Relaxed surfaces of Al2Se3 (R-3m)

Miller indices refer to the conventional cell with roughly a = 3.6 Å, c = 26.7 Å. A slab's termination, or an adsorbate's site, needn't be the most stable one. Unless it was free, the lattice is the bulk crystal's, which may come from another functional.

A (0001) slab (4 Al and 6 Se atoms), relaxed in r2SCAN+rVV10 with the first 4 atoms held:
10
Lattice="3.6658 0 0 -1.8329 3.1747 0 0 0 29.1372" pbc="T T F"
Al 0 0 11.711
Se 1.833 1.058 12.922
Se 0 2.116 16.215
Al 0 0 17.427
Se 0 0 6.96
Al 1.833 1.058 8.172
Se 0 2.116 9.941
Se 1.833 1.058 19.196
Al 0 2.116 20.966
Se 0 0 22.177
